Relaxed crystal structures

PbO (Cmcm), relaxed in r2SCAN+rVV10:
{"group": "Cmcm", "cell": {"a": 3.471, "b": 12.591, "c": 3.497}, "sites": [["Pb", "4c", 0, 0.14, 0.25], ["O", "4c", 0, 0.3162, 0.25]]}

SnS (Pmn21), relaxed in r2SCAN+rVV10:
{"group": "Pmn2_1", "cell": {"a": 3.953, "b": 6.284, "c": 4.283}, "sites": [["Sn", "2a", 0, 0.2401, 0], ["S", "2a", 0, 0.8343, 0.0939]]}

PbO (Pmn21), relaxed in r2SCAN+rVV10:
{"group": "Pmn2_1", "cell": {"a": 3.489, "b": 6.042, "c": 3.566}, "sites": [["Pb", "2a", 0, 0.2292, 0], ["O", "2a", 0, 0.8657, 0.0881]]}

SnO (Cmcm), relaxed in r2SCAN+rVV10:
{"group": "Cmcm", "cell": {"a": 3.32, "b": 12.963, "c": 3.351}, "sites": [["Sn", "4c", 0, 0.1444, 0.25], ["O", "4c", 0, 0.3075, 0.25]]}

SnO (P4/nmm), relaxed in r2SCAN+rVV10:
{"group": "P4/nmm", "origin": 2, "cell": {"a": 3.329, "c": 6.102}, "sites": [["Sn", "2c", 0.25, 0.25, 0.2249], ["O", "2c", 0.25, 0.25, 0.8787]]}
